Relaxed structures from a DFT study of the aqueous equilibrium [MoO4]²⁻ + C2H5NO2 ⇌ [MoO3(C2H3NO2)]²⁻ + H2O; ligand, in any protonation state: acetohydroxamate

They can include metastable forms and fragments. Learned potentials proposed many of the starting structures.

A dissolved species (2 C, 3 H, 1 Mo, 1 N and 5 O atoms, charge -2, singlet), relaxed in B3LYP-D4 in a continuum of water:
12
pbc="F F F"
Mo -0.316 0.835 1.958
C 0.273 -0.596 -2.185
C 0.143 -0.437 -0.7
O -0.164 0.735 -0.21
N 0.332 -1.453 0.089
O 0.155 -1.061 1.425
H -0.675 -0.324 -2.676
H 1.051 0.083 -2.569
H 0.533 -1.63 -2.451
O -0.306 0.224 3.606
O 0.894 2.104 1.953
O -1.919 1.521 1.759

A dissolved species (2 C, 5 H, 1 Mo, 1 N and 6 O atoms, charge -2, singlet), relaxed in B3LYP-D4 in a continuum of water:
15
pbc="F F F"
Mo -2.132 0.356 -0.605
C 1.679 -0.589 1.361
C 1.694 -0.888 -0.116
O 2.44 -1.765 -0.622
N 0.879 -0.161 -0.887
O 0.049 0.81 -0.414
H 0.669 -0.737 1.773
H 2.389 -1.25 1.873
H 1.952 0.462 1.543
O -1.81 0.021 -2.295
O -1.862 -1.079 0.358
O -1.931 2.176 0.185
O -3.873 0.591 -0.542
H 0.845 -0.345 -1.892
H -0.99 2.4 0.278

A dissolved species (2 C, 5 H, 1 Mo, 1 N and 6 O atoms, charge -2, singlet), relaxed in B3LYP-D4 in a continuum of water:
15
pbc="F F F"
Mo 0.896 1.9 0.754
C -1.393 -2.446 -0.777
C -0.15 -1.6 -0.913
O 0.984 -2.113 -1.057
N -0.346 -0.279 -0.878
O 0.669 0.618 -0.984
H -1.282 -3.1 0.103
H -2.307 -1.846 -0.667
H -1.487 -3.091 -1.664
O 2.175 2.589 -0.239
O 1.082 3.2 2.259
O 1.247 0.449 1.678
O -0.794 2.327 0.517
H -1.279 0.11 -0.736
H 1.984 3.283 2.604

A dissolved species with 12 outer waters (2 C, 27 H, 1 Mo, 1 N and 17 O atoms, charge -2, singlet), relaxed in B3LYP-D4 in a continuum of water:
48
pbc="F F F"
Mo 1.157 0.992 0.685
C -0.212 -1.328 -2.852
C 0.372 -0.828 -1.57
O 0.241 0.418 -1.233
N 1.025 -1.64 -0.786
O 1.491 -0.968 0.348
H -1.294 -1.124 -2.873
H 0.243 -0.789 -3.699
H -0.04 -2.405 -2.97
O 2.044 0.771 2.161
O 2.025 2.258 -0.174
O -0.413 1.596 1.198
O -3.13 -1.157 -0.253
H -3.009 -0.172 -0.223
H -2.727 -1.431 -1.09
O -1.768 0.089 3.117
H -1.284 0.659 2.482
H -1.712 -0.8 2.716
O -1.387 2.136 -2.492
H -0.782 1.433 -2.138
H -1.588 1.878 -3.404
O 2.241 4.639 1.383
H 2.255 3.797 0.882
H 1.422 5.075 1.063
O -1.804 -2.48 1.78
H -1.159 -3.049 1.304
H -2.287 -2.007 1.06
O 0.262 -2.67 3.959
H 1.012 -2.777 3.331
H -0.502 -2.526 3.375
O -0.146 5.64 0.22
H 0.049 5.081 -0.577
H -0.085 6.555 -0.093
O 2.242 -3.014 1.992
H 2.062 -2.201 1.46
H 1.705 -3.684 1.53
O 0.075 -3.991 0.353
H 0.391 -3.238 -0.211
H -0.243 -4.666 -0.264
O 0.593 3.986 -1.812
H 1.133 3.361 -1.274
H -0.145 3.431 -2.148
O -2.799 1.552 -0.126
H -2.52 1.813 -1.029
H -1.959 1.61 0.39
O 3.134 -3.374 -1.526
H 3.456 -3.658 -0.658
H 2.364 -2.792 -1.314

A dissolved species with 12 outer waters (2 C, 27 H, 1 Mo, 1 N and 17 O atoms, charge -2, singlet), relaxed in B3LYP-D4 in a continuum of water:
48
pbc="F F F"
Mo -1.321 0.268 1.053
C -1.116 -0.545 -3.27
C -1.039 -0.583 -1.779
O -1.576 0.38 -1.078
N -0.441 -1.553 -1.157
O -0.484 -1.357 0.221
H -2.171 -0.533 -3.586
H -0.644 0.378 -3.642
H -0.614 -1.416 -3.712
O -0.742 -0.414 2.582
O -0.578 1.86 0.988
O -3.049 0.411 1.258
O 0.178 1.392 4.5
H 0.933 1.778 4.028
H -0.186 0.744 3.857
O 3.179 -1.006 0.012
H 2.718 -1.002 0.886
H 2.732 -1.685 -0.55
O 2.078 -0.655 2.511
H 2.164 0.325 2.447
H 1.105 -0.769 2.543
O 2.011 2.108 2.053
H 1.087 2.076 1.719
H 2.55 2.063 1.229
O 0.711 2.599 -1.355
H 0.703 3.567 -1.4
H 0.194 2.38 -0.544
O 3.212 1.731 -0.453
H 2.363 2.013 -0.865
H 3.165 0.748 -0.403
O -3.095 2.326 -2.193
H -3.102 2.199 -3.153
H -2.464 1.644 -1.852
O -4.446 -1.695 -1.896
H -4.659 -0.815 -1.499
H -5.274 -1.985 -2.305
O -4.923 0.767 -0.72
H -4.435 1.382 -1.311
H -4.308 0.653 0.042
O 1.911 -2.818 -1.64
H 1.865 -3.707 -1.259
H 0.988 -2.439 -1.538
O -0.922 -3.022 3.402
H -0.436 -3.057 4.239
H -0.861 -2.079 3.119
O 5.902 -1.209 0.239
H 4.918 -1.144 0.158
H 6.219 -0.309 0.074
